Relaxed structures from a DFT study of gaseous CoI2; name: cobalt diiodide

They can include metastable forms and fragments. An ion may have rearranged or come apart. Learned potentials proposed many of the starting structures.

The neutral form of CoI2 (1 Co and 2 I atoms, quartet), relaxed in ωB97X-D3(BJ):
3
pbc="F F F"
Co 0 0 0
I 2.249 -0.203 0.825
I -2.249 0.203 -0.825

The cation of CoI2 (1 Co and 2 I atoms, charge +1, quintet), relaxed in ωB97X-D3(BJ):
3
pbc="F F F"
Co 0 0.002 0
I 2.243 -0.24 0.83
I -2.243 0.238 -0.831

The anion of CoI2 (1 Co and 2 I atoms, charge -1, triplet), relaxed in ωB97X-D3(BJ):
3
pbc="F F F"
Co -0.001 0.003 0.003
I 2.114 1.002 -0.829
I -2.113 -1.005 0.826
